Relaxed surfaces of Pd12Cu6Sb (R-3)

Miller indices refer to the conventional cell with roughly a = 11.9 Å, c = 6.8 Å. A slab's termination, or an adsorbate's site, needn't be the most stable one. Unless it was free, the lattice is the bulk crystal's, which may come from another functional.

A (0001) slab (24 Cu, 48 Pd and 4 Sb atoms), relaxed in RPBE:
76
Lattice="12.0556 0 0 6.0278 10.4405 0 0 0 21.1666" pbc="T T F"
Pd 12.992 5.628 7.137
Pd 10.434 6.816 7.137
Pd 12.742 8.437 7.137
Pd 1.617 0.109 7.173
Pd 6.366 0.737 7.172
Pd 11.153 1.346 7.173
Pd 3.736 1.777 7.217
Pd 8.649 2.347 7.217
Sb 6.028 3.48 7.214
Pd 3.483 4.559 7.172
Pd 8.235 5.145 7.172
Pd 5.699 6.317 7.217
Pd 5.313 8.985 7.173
Cu 13.333 2.919 7.262
Cu 10.789 4.019 7.3
Cu 15.236 7.334 7.3
Cu 7.917 7.874 7.262
Cu 10.142 9.528 7.3
Cu 14.916 10.087 7.262
Cu 7.924 0.904 9.436
Pd 12.751 1.48 9.429
Cu 2.849 3.126 9.436
Pd 12.398 4.187 9.441
Cu 7.311 6.41 9.436
Sb 12.056 6.96 9.42
Pd 9.483 8.05 9.441
Pd 14.286 8.643 9.441
Pd 6.962 9.099 9.429
Pd 16.454 10.303 9.429
Cu 3.16 0.353 9.454
Pd 5.317 2.008 9.472
Cu 10.169 2.56 9.454
Pd 7.658 3.601 9.472
Pd 5.108 4.832 9.472
Pd 9.791 5.273 9.477
Pd 14.65 5.843 9.477
Cu 4.754 7.527 9.454
Pd 11.727 9.766 9.477
Sb 0 0 11.747
Cu 4.745 0.55 11.731
Pd 9.462 1.118 11.69
Pd 2.265 1.688 11.69
Pd 6.947 2.129 11.694
Pd 11.713 2.773 11.726
Pd 4.398 3.36 11.694
Cu 9.206 3.834 11.731
Cu 13.942 4.4 11.712
Pd 6.738 4.952 11.694
Pd 11.361 5.481 11.738
Cu 4.132 6.056 11.731
Cu 8.895 6.607 11.712
Pd 13.685 7.098 11.738
Pd 6.357 7.635 11.69
Pd 11.122 8.302 11.738
Pd 15.853 8.757 11.726
Pd 8.601 9.35 11.726
Cu 13.33 9.874 11.712
Pd 6.357 0.644 13.949
Cu 13.322 2.941 13.867
Cu 10.778 4.041 13.904
Pd 3.407 4.613 13.949
Pd 8.32 5.183 13.949
Cu 15.223 7.314 13.904
Cu 7.942 7.873 13.867
Cu 10.166 9.526 13.904
Cu 14.903 10.067 13.867
Pd 1.622 0.144 14.03
Pd 11.12 1.333 14.03
Pd 3.821 1.816 13.994
Pd 8.573 2.401 13.994
Sb 6.028 3.48 13.953
Pd 12.958 5.614 13.994
Pd 5.69 6.224 13.994
Pd 10.438 6.852 13.994
Pd 12.77 8.415 13.994
Pd 5.342 8.964 14.03

A (0001) slab with H added as an adsorbate (24 Cu, 1 H, 48 Pd and 4 Sb atoms), relaxed in RPBE with the first 38 atoms held:
77
Lattice="12.0556 0 0 6.0278 10.4405 0 0 0 21.1666" pbc="T T F"
Pd 1.617 0.109 5.923
Pd 6.366 0.737 5.922
Pd 11.153 1.346 5.923
Pd 3.483 4.559 5.922
Pd 8.235 5.145 5.922
Pd 12.992 5.628 5.887
Pd 10.434 6.816 5.887
Pd 12.742 8.437 5.887
Pd 5.313 8.985 5.923
Pd 3.736 1.777 5.967
Pd 8.649 2.347 5.967
Cu 13.333 2.919 6.012
Sb 6.028 3.48 5.964
Cu 10.789 4.019 6.05
Pd 5.699 6.317 5.967
Cu 15.236 7.334 6.05
Cu 7.917 7.874 6.012
Cu 10.142 9.528 6.05
Cu 14.916 10.087 6.012
Cu 3.16 0.353 8.204
Cu 7.924 0.904 8.186
Pd 12.751 1.48 8.179
Pd 5.317 2.008 8.222
Cu 10.169 2.56 8.204
Cu 2.849 3.126 8.186
Pd 7.658 3.601 8.222
Pd 12.398 4.187 8.191
Pd 5.108 4.832 8.222
Pd 9.791 5.273 8.227
Pd 14.65 5.843 8.227
Cu 7.311 6.41 8.186
Sb 12.056 6.96 8.17
Cu 4.754 7.527 8.204
Pd 9.483 8.05 8.191
Pd 14.286 8.643 8.191
Pd 6.962 9.099 8.179
Pd 11.727 9.766 8.227
Pd 16.454 10.303 8.179
Pd 9.468 1.123 10.44
Pd 2.266 1.679 10.44
Pd 6.951 2.13 10.444
Pd 4.397 3.355 10.444
Pd 6.735 4.955 10.444
Pd 6.349 7.638 10.44
Sb 0 0 10.496
Cu 4.748 0.55 10.483
Pd 11.718 2.779 10.481
Cu 9.205 3.837 10.483
Cu 13.944 4.395 10.46
Pd 11.354 5.486 10.501
Cu 4.13 6.054 10.483
Cu 8.889 6.607 10.46
Pd 13.683 7.09 10.501
Pd 11.13 8.305 10.501
Pd 15.846 8.759 10.481
Pd 8.603 9.343 10.481
Cu 13.333 9.879 10.46
Cu 13.334 2.92 12.619
Cu 7.918 7.874 12.619
Cu 14.915 10.087 12.619
Pd 6.357 0.654 12.705
Sb 6.028 3.48 12.706
Cu 10.769 4.031 12.66
Pd 3.415 4.608 12.705
Pd 8.311 5.179 12.705
Cu 15.236 7.31 12.66
Cu 10.162 9.539 12.66
Pd 1.621 0.141 12.791
Pd 11.123 1.334 12.791
Pd 3.819 1.811 12.75
Pd 8.578 2.402 12.75
Pd 12.967 5.577 12.776
Pd 5.687 6.228 12.75
Pd 10.402 6.862 12.776
Pd 12.797 8.441 12.776
Pd 5.339 8.966 12.791
H 12.056 6.96 13.487

A (0001) slab with H added as an adsorbate (24 Cu, 1 H, 48 Pd and 4 Sb atoms), relaxed in RPBE with the first 38 atoms held:
77
Lattice="12.0556 0 0 6.0278 10.4405 0 0 0 21.1666" pbc="T T F"
Pd 1.617 0.109 5.923
Pd 6.366 0.737 5.922
Pd 11.153 1.346 5.923
Pd 3.483 4.559 5.922
Pd 8.235 5.145 5.922
Pd 12.992 5.628 5.887
Pd 10.434 6.816 5.887
Pd 12.742 8.437 5.887
Pd 5.313 8.985 5.923
Pd 3.736 1.777 5.967
Pd 8.649 2.347 5.967
Cu 13.333 2.919 6.012
Sb 6.028 3.48 5.964
Cu 10.789 4.019 6.05
Pd 5.699 6.317 5.967
Cu 15.236 7.334 6.05
Cu 7.917 7.874 6.012
Cu 10.142 9.528 6.05
Cu 14.916 10.087 6.012
Cu 3.16 0.353 8.204
Cu 7.924 0.904 8.186
Pd 12.751 1.48 8.179
Pd 5.317 2.008 8.222
Cu 10.169 2.56 8.204
Cu 2.849 3.126 8.186
Pd 7.658 3.601 8.222
Pd 12.398 4.187 8.191
Pd 5.108 4.832 8.222
Pd 9.791 5.273 8.227
Pd 14.65 5.843 8.227
Cu 7.311 6.41 8.186
Sb 12.056 6.96 8.17
Cu 4.754 7.527 8.204
Pd 9.483 8.05 8.191
Pd 14.286 8.643 8.191
Pd 6.962 9.099 8.179
Pd 11.727 9.766 8.227
Pd 16.454 10.303 8.179
Pd 9.462 1.113 10.446
Pd 2.261 1.689 10.446
Pd 6.95 2.13 10.445
Pd 4.397 3.357 10.445
Pd 6.736 4.954 10.445
Pd 6.36 7.638 10.446
Sb 0 0 10.51
Cu 4.745 0.552 10.483
Pd 11.706 2.771 10.481
Cu 9.205 3.833 10.483
Cu 13.939 4.398 10.466
Pd 11.36 5.48 10.488
Cu 4.133 6.055 10.483
Cu 8.895 6.611 10.466
Pd 13.686 7.098 10.488
Pd 11.121 8.303 10.488
Pd 15.859 8.753 10.481
Pd 8.602 9.358 10.481
Cu 13.333 9.872 10.466
Cu 13.32 2.941 12.625
Cu 7.942 7.875 12.625
Cu 14.904 10.065 12.625
Pd 6.362 0.648 12.703
Pd 3.819 1.81 12.749
Pd 8.579 2.403 12.749
Sb 6.028 3.48 12.705
Cu 10.772 4.043 12.654
Pd 3.408 4.607 12.703
Pd 8.314 5.185 12.703
Pd 12.958 5.615 12.746
Pd 5.685 6.228 12.749
Pd 10.439 6.851 12.746
Cu 15.223 7.307 12.654
Pd 12.769 8.415 12.746
Cu 10.171 9.53 12.654
Pd 1.624 0.144 12.84
Pd 11.118 1.335 12.84
Pd 5.341 8.961 12.84
H 0 0 13.706

A (0001) slab with H added as an adsorbate (24 Cu, 1 H, 48 Pd and 4 Sb atoms), relaxed in RPBE with the first 38 atoms held:
77
Lattice="12.0556 0 0 6.0278 10.4405 0 0 0 21.1666" pbc="T T F"
Pd 1.617 0.109 5.923
Pd 6.366 0.737 5.922
Pd 11.153 1.346 5.923
Pd 3.483 4.559 5.922
Pd 8.235 5.145 5.922
Pd 12.992 5.628 5.887
Pd 10.434 6.816 5.887
Pd 12.742 8.437 5.887
Pd 5.313 8.985 5.923
Pd 3.736 1.777 5.967
Pd 8.649 2.347 5.967
Cu 13.333 2.919 6.012
Sb 6.028 3.48 5.964
Cu 10.789 4.019 6.05
Pd 5.699 6.317 5.967
Cu 15.236 7.334 6.05
Cu 7.917 7.874 6.012
Cu 10.142 9.528 6.05
Cu 14.916 10.087 6.012
Cu 3.16 0.353 8.204
Cu 7.924 0.904 8.186
Pd 12.751 1.48 8.179
Pd 5.317 2.008 8.222
Cu 10.169 2.56 8.204
Cu 2.849 3.126 8.186
Pd 7.658 3.601 8.222
Pd 12.398 4.187 8.191
Pd 5.108 4.832 8.222
Pd 9.791 5.273 8.227
Pd 14.65 5.843 8.227
Cu 7.311 6.41 8.186
Sb 12.056 6.96 8.17
Cu 4.754 7.527 8.204
Pd 9.483 8.05 8.191
Pd 14.286 8.643 8.191
Pd 6.962 9.099 8.179
Pd 11.727 9.766 8.227
Pd 16.454 10.303 8.179
Pd 9.464 1.114 10.441
Pd 6.951 2.126 10.444
Pd 4.398 3.355 10.444
Pd 6.744 4.945 10.442
Pd 6.368 7.627 10.442
Sb 0 -0.001 10.49
Cu 4.749 0.55 10.483
Pd 2.262 1.68 10.457
Pd 11.717 2.777 10.475
Cu 9.211 3.832 10.48
Cu 13.943 4.398 10.461
Pd 11.361 5.483 10.489
Cu 4.138 6.055 10.48
Cu 8.899 6.614 10.476
Pd 13.693 7.097 10.49
Pd 11.13 8.302 10.489
Pd 15.864 8.757 10.488
Pd 8.604 9.347 10.479
Cu 13.338 9.871 10.465
Cu 13.33 2.941 12.624
Cu 14.924 10.064 12.625
Pd 6.377 0.644 12.705
Pd 8.591 2.4 12.746
Sb 6.05 3.478 12.704
Cu 10.786 4.041 12.657
Pd 3.407 4.611 12.699
Pd 8.332 5.186 12.697
Pd 12.963 5.613 12.746
Pd 5.692 6.198 12.743
Pd 10.45 6.853 12.747
Cu 15.232 7.311 12.655
Cu 7.946 7.879 12.672
Cu 10.202 9.529 12.652
Pd 1.674 0.152 12.828
Pd 11.138 1.328 12.776
Pd 3.846 1.825 12.752
Pd 12.786 8.415 12.75
Pd 5.366 8.938 12.817
H 6.993 9.148 13.584

A (0001) slab with OH added as an adsorbate (24 Cu, 1 H, 1 O, 48 Pd and 4 Sb atoms), relaxed in RPBE with the first 38 atoms held:
78
Lattice="12.0556 0 0 6.0278 10.4405 0 0 0 21.1666" pbc="T T F"
Pd 1.617 0.109 5.923
Pd 6.366 0.737 5.922
Pd 11.153 1.346 5.923
Pd 3.483 4.559 5.922
Pd 8.235 5.145 5.922
Pd 12.992 5.628 5.887
Pd 10.434 6.816 5.887
Pd 12.742 8.437 5.887
Pd 5.313 8.985 5.923
Pd 3.736 1.777 5.967
Pd 8.649 2.347 5.967
Cu 13.333 2.919 6.012
Sb 6.028 3.48 5.964
Cu 10.789 4.019 6.05
Pd 5.699 6.317 5.967
Cu 15.236 7.334 6.05
Cu 7.917 7.874 6.012
Cu 10.142 9.528 6.05
Cu 14.916 10.087 6.012
Cu 3.16 0.353 8.204
Cu 7.924 0.904 8.186
Pd 12.751 1.48 8.179
Pd 5.317 2.008 8.222
Cu 10.169 2.56 8.204
Cu 2.849 3.126 8.186
Pd 7.658 3.601 8.222
Pd 12.398 4.187 8.191
Pd 5.108 4.832 8.222
Pd 9.791 5.273 8.227
Pd 14.65 5.843 8.227
Cu 7.311 6.41 8.186
Sb 12.056 6.96 8.17
Cu 4.754 7.527 8.204
Pd 9.483 8.05 8.191
Pd 14.286 8.643 8.191
Pd 6.962 9.099 8.179
Pd 11.727 9.766 8.227
Pd 16.454 10.303 8.179
Pd 9.463 1.121 10.434
Pd 2.285 1.696 10.422
Pd 6.949 2.136 10.442
Pd 4.406 3.368 10.44
Pd 6.736 4.964 10.433
Sb 12.055 0.008 10.491
Cu 4.75 0.542 10.499
Pd 11.722 2.772 10.475
Cu 9.21 3.837 10.476
Cu 13.948 4.401 10.455
Pd 11.364 5.484 10.496
Cu 4.132 6.062 10.473
Cu 8.892 6.617 10.468
Pd 13.681 7.102 10.476
Pd 6.369 7.651 10.466
Pd 11.118 8.303 10.513
Pd 15.854 8.756 10.473
Pd 8.608 9.356 10.484
Cu 13.33 9.878 10.457
Cu 13.319 2.948 12.613
Cu 14.903 10.084 12.619
Pd 1.574 0.229 12.735
Pd 6.378 0.666 12.694
Pd 3.831 1.854 12.737
Pd 8.576 2.396 12.749
Sb 6.04 3.496 12.702
Cu 10.789 4.028 12.65
Pd 3.409 4.612 12.7
Pd 8.3 5.154 12.681
Pd 12.991 5.602 12.727
Pd 5.652 6.222 12.735
Cu 15.223 7.31 12.652
Cu 7.816 7.859 12.678
Pd 12.815 8.421 12.733
Cu 10.217 9.624 12.715
Pd 11.089 1.347 12.788
Pd 10.492 6.738 12.752
Pd 5.303 8.983 12.787
O 9.327 8.281 13.95
H 9.299 8.27 14.92

A (0001) slab with OH added as an adsorbate (24 Cu, 1 H, 1 O, 48 Pd and 4 Sb atoms), relaxed in RPBE with the first 38 atoms held:
78
Lattice="12.0556 0 0 6.0278 10.4405 0 0 0 21.1666" pbc="T T F"
Pd 1.617 0.109 5.923
Pd 6.366 0.737 5.922
Pd 11.153 1.346 5.923
Pd 3.483 4.559 5.922
Pd 8.235 5.145 5.922
Pd 12.992 5.628 5.887
Pd 10.434 6.816 5.887
Pd 12.742 8.437 5.887
Pd 5.313 8.985 5.923
Pd 3.736 1.777 5.967
Pd 8.649 2.347 5.967
Cu 13.333 2.919 6.012
Sb 6.028 3.48 5.964
Cu 10.789 4.019 6.05
Pd 5.699 6.317 5.967
Cu 15.236 7.334 6.05
Cu 7.917 7.874 6.012
Cu 10.142 9.528 6.05
Cu 14.916 10.087 6.012
Cu 3.16 0.353 8.204
Cu 7.924 0.904 8.186
Pd 12.751 1.48 8.179
Pd 5.317 2.008 8.222
Cu 10.169 2.56 8.204
Cu 2.849 3.126 8.186
Pd 7.658 3.601 8.222
Pd 12.398 4.187 8.191
Pd 5.108 4.832 8.222
Pd 9.791 5.273 8.227
Pd 14.65 5.843 8.227
Cu 7.311 6.41 8.186
Sb 12.056 6.96 8.17
Cu 4.754 7.527 8.204
Pd 9.483 8.05 8.191
Pd 14.286 8.643 8.191
Pd 6.962 9.099 8.179
Pd 11.727 9.766 8.227
Pd 16.454 10.303 8.179
Pd 9.466 1.123 10.425
Pd 2.265 1.69 10.436
Pd 6.947 2.132 10.436
Pd 4.399 3.363 10.438
Pd 6.351 7.635 10.428
Sb 0.004 0.004 10.492
Cu 4.743 0.557 10.473
Pd 11.713 2.792 10.501
Cu 9.216 3.837 10.488
Cu 13.94 4.405 10.46
Pd 6.753 4.958 10.459
Pd 11.346 5.499 10.509
Cu 4.125 6.059 10.472
Cu 8.892 6.609 10.467
Pd 13.676 7.108 10.47
Pd 11.11 8.306 10.509
Pd 15.853 8.763 10.475
Pd 8.596 9.354 10.469
Cu 13.33 9.882 10.455
Cu 13.342 2.931 12.616
Cu 15.223 7.32 12.649
Cu 7.911 7.887 12.599
Cu 10.162 9.578 12.64
Cu 14.912 10.071 12.615
Pd 6.35 0.653 12.693
Pd 3.82 1.827 12.741
Pd 8.565 2.365 12.725
Sb 6.031 3.485 12.693
Cu 10.861 3.945 12.729
Pd 3.417 4.61 12.697
Pd 8.268 5.164 12.731
Pd 13.004 5.652 12.72
Pd 5.659 6.237 12.726
Pd 12.798 8.445 12.728
Pd 1.624 0.148 12.783
Pd 11.123 1.281 12.763
Pd 10.429 6.973 12.778
Pd 5.347 8.953 12.782
O 10.05 5.156 14.095
H 9.945 5.04 15.052

A (32-51) slab (24 Cu, 48 Pd and 4 Sb atoms), relaxed in RPBE:
76
Lattice="7.323 0 0 -1.6436 17.3077 0 0 0 21.1653" pbc="T T F"
Pd 3.09 7.922 7.128
Pd 3.564 10.704 7.145
Pd 1.38 12.528 7.074
Pd 6.749 1.533 7.246
Pd 4.659 3.313 7.194
Pd -0.008 4.217 7.236
Pd 2.552 5.155 7.238
Sb 5.207 6.111 7.219
Pd 0.496 7.069 7.228
Pd 5.765 8.94 7.177
Pd 4.094 13.436 7.159
Pd 4.602 16.169 7.233
Pd -0.038 17.005 7.185
Cu 4.177 0.622 7.301
Cu 2.066 2.431 7.304
Cu 0.971 9.764 7.256
Cu 6.18 11.61 7.285
Cu -0.641 14.369 7.295
Cu 2.023 15.248 7.262
Pd 0.989 1.266 9.436
Pd 3.667 2.169 9.448
Pd 2.523 9.38 9.408
Pd 0.442 11.225 9.432
Sb 3.075 12.174 9.388
Pd 0.98 14.004 9.385
Cu -1.116 15.856 9.428
Pd 1.497 16.737 9.448
Cu 5.746 0.363 9.469
Cu 6.249 3.072 9.471
Cu 1.554 3.968 9.452
Pd 4.146 4.899 9.511
Pd -0.506 5.763 9.486
Cu 2.051 6.686 9.454
Pd 4.64 7.612 9.466
Cu -0.056 8.509 9.458
Pd 5.19 10.317 9.489
Pd 5.708 13.141 9.47
Pd 3.656 14.987 9.484
Pd 5.237 1.884 11.733
Pd 0.49 2.792 11.676
Cu 5.736 4.6 11.707
Pd 1.04 5.497 11.699
Cu 3.629 6.423 11.711
Pd 6.185 7.346 11.68
Pd 1.534 8.21 11.655
Cu 4.125 9.141 11.713
Cu -0.57 10.037 11.694
Pd 2.013 10.94 11.718
Pd 4.69 11.843 11.729
Cu -0.066 12.746 11.696
Pd 2.539 13.68 11.717
Cu 5.151 14.561 11.737
Pd 0.38 15.43 11.681
Pd 5.651 17.276 11.695
Sb 2.604 0.935 11.777
Pd 3.156 3.729 11.757
Pd 3.056 16.413 11.781
Cu 6.823 1.499 13.88
Cu 4.709 3.345 13.909
Pd 5.184 6.041 13.937
Sb 0.473 6.998 13.946
Pd 3.127 7.954 13.927
Pd 5.687 8.892 13.93
Cu 3.613 10.678 13.862
Pd -1.07 11.577 13.919
Cu 1.503 12.487 13.864
Pd -0.566 14.247 13.933
Cu 2.013 15.168 13.903
Cu 4.676 16.048 13.871
Pd 2.116 2.405 14.021
Pd -0.085 4.169 13.988
Pd 2.59 5.187 14.037
Pd 1.02 9.796 13.971
Pd 4.074 13.411 13.98
Pd -0.059 16.98 14.006
Pd 4.3 0.581 14.091

A (32-51) slab with H added as an adsorbate (24 Cu, 1 H, 48 Pd and 4 Sb atoms), relaxed in RPBE with the first 38 atoms held:
77
Lattice="7.323 0 0 -1.6436 17.3077 0 0 0 21.1653" pbc="T T F"
Pd 1.38 12.528 5.824
Pd 4.659 3.313 5.944
Pd 3.09 7.922 5.878
Pd 5.765 8.94 5.927
Pd 3.564 10.704 5.895
Pd 4.094 13.436 5.909
Pd -0.038 17.005 5.935
Pd 6.749 1.533 5.996
Pd -0.008 4.217 5.986
Pd 2.552 5.155 5.988
Sb 5.207 6.111 5.969
Pd 0.496 7.069 5.978
Cu 0.971 9.764 6.006
Cu 6.18 11.61 6.035
Cu -0.641 14.369 6.045
Cu 2.023 15.248 6.012
Pd 4.602 16.169 5.983
Cu 4.177 0.622 6.051
Cu 2.066 2.431 6.054
Sb 3.075 12.174 8.138
Pd 0.98 14.004 8.135
Cu 5.746 0.363 8.219
Pd 0.989 1.266 8.186
Pd 3.667 2.169 8.198
Cu 6.249 3.072 8.221
Cu 1.554 3.968 8.202
Pd -0.506 5.763 8.236
Cu 2.051 6.686 8.204
Pd 4.64 7.612 8.216
Cu -0.056 8.509 8.208
Pd 2.523 9.38 8.158
Pd 5.19 10.317 8.239
Pd 0.442 11.225 8.182
Pd 5.708 13.141 8.22
Pd 3.656 14.987 8.234
Cu -1.116 15.856 8.178
Pd 1.497 16.737 8.198
Pd 4.146 4.899 8.261
Pd 0.494 2.791 10.425
Pd 6.189 7.346 10.427
Pd 1.538 8.21 10.407
Cu -0.562 10.036 10.444
Pd 0.387 15.426 10.436
Pd 5.656 17.273 10.444
Sb 2.606 0.938 10.528
Pd 5.242 1.885 10.481
Pd 3.162 3.731 10.512
Cu 5.742 4.597 10.452
Pd 1.043 5.496 10.452
Cu 3.63 6.424 10.46
Cu 4.128 9.14 10.462
Pd 2.02 10.943 10.465
Pd 4.709 11.842 10.491
Cu -0.063 12.744 10.457
Pd 2.542 13.681 10.472
Cu 5.155 14.564 10.491
Pd 3.058 16.416 10.532
Cu 6.826 1.495 12.627
Cu 3.613 10.66 12.606
Cu 1.502 12.479 12.613
Cu 2.016 15.174 12.647
Cu 4.677 16.058 12.62
Cu 4.713 3.337 12.661
Pd -0.082 4.163 12.739
Pd 5.187 6.023 12.68
Sb 0.478 6.989 12.702
Pd 3.136 7.944 12.678
Pd 5.697 8.871 12.67
Pd 1.031 9.786 12.717
Pd -1.068 11.543 12.714
Pd -0.55 14.257 12.714
Pd 4.302 0.583 12.847
Pd 2.119 2.409 12.779
Pd 2.591 5.184 12.795
Pd 4.06 13.409 12.755
Pd -0.053 16.983 12.759
H 5.671 13.047 13.533

A (32-51) slab with H added as an adsorbate (24 Cu, 1 H, 48 Pd and 4 Sb atoms), relaxed in RPBE with the first 38 atoms held:
77
Lattice="7.323 0 0 -1.6436 17.3077 0 0 0 21.1653" pbc="T T F"
Pd 1.38 12.528 5.824
Pd 4.659 3.313 5.944
Pd 3.09 7.922 5.878
Pd 5.765 8.94 5.927
Pd 3.564 10.704 5.895
Pd 4.094 13.436 5.909
Pd -0.038 17.005 5.935
Pd 6.749 1.533 5.996
Pd -0.008 4.217 5.986
Pd 2.552 5.155 5.988
Sb 5.207 6.111 5.969
Pd 0.496 7.069 5.978
Cu 0.971 9.764 6.006
Cu 6.18 11.61 6.035
Cu -0.641 14.369 6.045
Cu 2.023 15.248 6.012
Pd 4.602 16.169 5.983
Cu 4.177 0.622 6.051
Cu 2.066 2.431 6.054
Sb 3.075 12.174 8.138
Pd 0.98 14.004 8.135
Cu 5.746 0.363 8.219
Pd 0.989 1.266 8.186
Pd 3.667 2.169 8.198
Cu 6.249 3.072 8.221
Cu 1.554 3.968 8.202
Pd -0.506 5.763 8.236
Cu 2.051 6.686 8.204
Pd 4.64 7.612 8.216
Cu -0.056 8.509 8.208
Pd 2.523 9.38 8.158
Pd 5.19 10.317 8.239
Pd 0.442 11.225 8.182
Pd 5.708 13.141 8.22
Pd 3.656 14.987 8.234
Cu -1.116 15.856 8.178
Pd 1.497 16.737 8.198
Pd 4.146 4.899 8.261
Pd 0.484 2.8 10.424
Pd 6.186 7.35 10.428
Pd 1.535 8.217 10.408
Cu -0.57 10.039 10.445
Cu -0.067 12.744 10.443
Pd 0.377 15.43 10.429
Sb 2.597 0.948 10.508
Pd 5.234 1.886 10.5
Pd 3.158 3.74 10.507
Cu 5.736 4.603 10.457
Pd 1.039 5.504 10.451
Cu 3.627 6.43 10.461
Cu 4.126 9.144 10.464
Pd 2.013 10.948 10.467
Pd 4.687 11.849 10.478
Pd 2.534 13.698 10.489
Cu 5.15 14.564 10.483
Pd 3.054 16.426 10.529
Pd 5.652 17.283 10.464
Cu 6.84 1.507 12.632
Cu 3.618 10.672 12.611
Cu 1.509 12.479 12.62
Cu 4.696 16.026 12.613
Cu 4.714 3.345 12.663
Pd -0.083 4.17 12.741
Pd 5.184 6.037 12.685
Sb 0.475 7.002 12.699
Pd 3.133 7.954 12.682
Pd 5.692 8.884 12.683
Pd 1.026 9.795 12.728
Pd -1.068 11.563 12.669
Pd 4.077 13.398 12.738
Pd -0.567 14.225 12.678
Cu 2.026 15.164 12.686
Pd 2.127 2.402 12.759
Pd 2.588 5.19 12.79
Pd -0.058 16.958 12.789
Pd 4.339 0.556 12.894
H 1.537 16.664 13.579

A (32-51) slab with OH added as an adsorbate (24 Cu, 1 H, 1 O, 48 Pd and 4 Sb atoms), relaxed in RPBE with the first 38 atoms held:
78
Lattice="7.323 0 0 -1.6436 17.3077 0 0 0 21.1653" pbc="T T F"
Pd 1.38 12.528 5.824
Pd 4.659 3.313 5.944
Pd 3.09 7.922 5.878
Pd 5.765 8.94 5.927
Pd 3.564 10.704 5.895
Pd 4.094 13.436 5.909
Pd -0.038 17.005 5.935
Pd 6.749 1.533 5.996
Pd -0.008 4.217 5.986
Pd 2.552 5.155 5.988
Sb 5.207 6.111 5.969
Pd 0.496 7.069 5.978
Cu 0.971 9.764 6.006
Cu 6.18 11.61 6.035
Cu -0.641 14.369 6.045
Cu 2.023 15.248 6.012
Pd 4.602 16.169 5.983
Cu 4.177 0.622 6.051
Cu 2.066 2.431 6.054
Sb 3.075 12.174 8.138
Pd 0.98 14.004 8.135
Cu 5.746 0.363 8.219
Pd 0.989 1.266 8.186
Pd 3.667 2.169 8.198
Cu 6.249 3.072 8.221
Cu 1.554 3.968 8.202
Pd -0.506 5.763 8.236
Cu 2.051 6.686 8.204
Pd 4.64 7.612 8.216
Cu -0.056 8.509 8.208
Pd 2.523 9.38 8.158
Pd 5.19 10.317 8.239
Pd 0.442 11.225 8.182
Pd 5.708 13.141 8.22
Pd 3.656 14.987 8.234
Cu -1.116 15.856 8.178
Pd 1.497 16.737 8.198
Pd 4.146 4.899 8.261
Pd 0.494 2.8 10.422
Pd 1.044 5.5 10.446
Pd 6.188 7.343 10.428
Pd 1.537 8.209 10.402
Cu -0.57 10.031 10.438
Cu -0.069 12.746 10.431
Pd 0.393 15.431 10.442
Sb 2.601 0.949 10.527
Pd 5.25 1.894 10.461
Pd 3.158 3.73 10.51
Cu 5.736 4.605 10.451
Cu 3.627 6.426 10.455
Cu 4.129 9.138 10.458
Pd 2.014 10.936 10.457
Pd 4.682 11.853 10.489
Pd 2.552 13.684 10.483
Cu 5.137 14.582 10.499
Pd 3.05 16.426 10.54
Pd 5.645 17.265 10.456
Cu 6.817 1.545 12.621
Cu 4.701 3.372 12.65
Cu 3.611 10.629 12.597
Cu 1.466 12.443 12.579
Pd -0.612 14.223 12.645
Pd -0.099 4.197 12.734
Pd 5.167 6.043 12.68
Sb 0.468 7.001 12.699
Pd 3.128 7.946 12.677
Pd 5.686 8.87 12.683
Pd 1.021 9.772 12.718
Pd -1.059 11.532 12.655
Cu 1.882 15.154 12.7
Cu 4.719 16.185 12.693
Pd -0.073 17.022 12.746
Pd 4.259 0.701 12.807
Pd 2.077 2.449 12.785
Pd 2.577 5.199 12.792
Pd 4.074 13.263 12.77
O 3.478 15.175 13.931
H 3.417 15.221 14.898

A (32-51) slab with OH added as an adsorbate (24 Cu, 1 H, 1 O, 48 Pd and 4 Sb atoms), relaxed in RPBE with the first 38 atoms held:
78
Lattice="7.323 0 0 -1.6436 17.3077 0 0 0 21.1653" pbc="T T F"
Pd 1.38 12.528 5.824
Pd 4.659 3.313 5.944
Pd 3.09 7.922 5.878
Pd 5.765 8.94 5.927
Pd 3.564 10.704 5.895
Pd 4.094 13.436 5.909
Pd -0.038 17.005 5.935
Pd 6.749 1.533 5.996
Pd -0.008 4.217 5.986
Pd 2.552 5.155 5.988
Sb 5.207 6.111 5.969
Pd 0.496 7.069 5.978
Cu 0.971 9.764 6.006
Cu 6.18 11.61 6.035
Cu -0.641 14.369 6.045
Cu 2.023 15.248 6.012
Pd 4.602 16.169 5.983
Cu 4.177 0.622 6.051
Cu 2.066 2.431 6.054
Sb 3.075 12.174 8.138
Pd 0.98 14.004 8.135
Cu 5.746 0.363 8.219
Pd 0.989 1.266 8.186
Pd 3.667 2.169 8.198
Cu 6.249 3.072 8.221
Cu 1.554 3.968 8.202
Pd -0.506 5.763 8.236
Cu 2.051 6.686 8.204
Pd 4.64 7.612 8.216
Cu -0.056 8.509 8.208
Pd 2.523 9.38 8.158
Pd 5.19 10.317 8.239
Pd 0.442 11.225 8.182
Pd 5.708 13.141 8.22
Pd 3.656 14.987 8.234
Cu -1.116 15.856 8.178
Pd 1.497 16.737 8.198
Pd 4.146 4.899 8.261
Pd 0.481 2.801 10.418
Pd 1.048 5.497 10.443
Pd 6.193 7.345 10.427
Pd 1.541 8.207 10.405
Cu -0.568 10.028 10.44
Cu -0.064 12.734 10.434
Pd 0.373 15.434 10.433
Sb 2.596 0.928 10.522
Pd 5.225 1.88 10.499
Pd 3.159 3.732 10.498
Cu 5.738 4.606 10.454
Cu 3.634 6.426 10.459
Cu 4.132 9.135 10.461
Pd 2.015 10.934 10.463
Pd 4.687 11.839 10.471
Pd 2.529 13.689 10.497
Cu 5.14 14.556 10.471
Pd 3.035 16.425 10.542
Pd 5.647 17.283 10.469
Cu 6.849 1.563 12.626
Cu 4.726 3.387 12.648
Cu 3.617 10.643 12.607
Cu 1.497 12.435 12.612
Pd -0.607 14.198 12.648
Cu 4.657 15.99 12.582
Pd 2.121 2.413 12.747
Pd -0.07 4.203 12.735
Pd 5.185 6.048 12.686
Sb 0.482 6.998 12.697
Pd 3.135 7.949 12.681
Pd 5.694 8.87 12.683
Pd 1.025 9.775 12.724
Pd -1.068 11.538 12.659
Pd 4.08 13.33 12.735
Cu 2.029 15.038 12.715
Pd 2.6 5.19 12.778
Pd -0.197 16.985 12.779
Pd 4.4 0.703 12.877
O 1.583 16.446 14.059
H 1.526 16.296 15.016
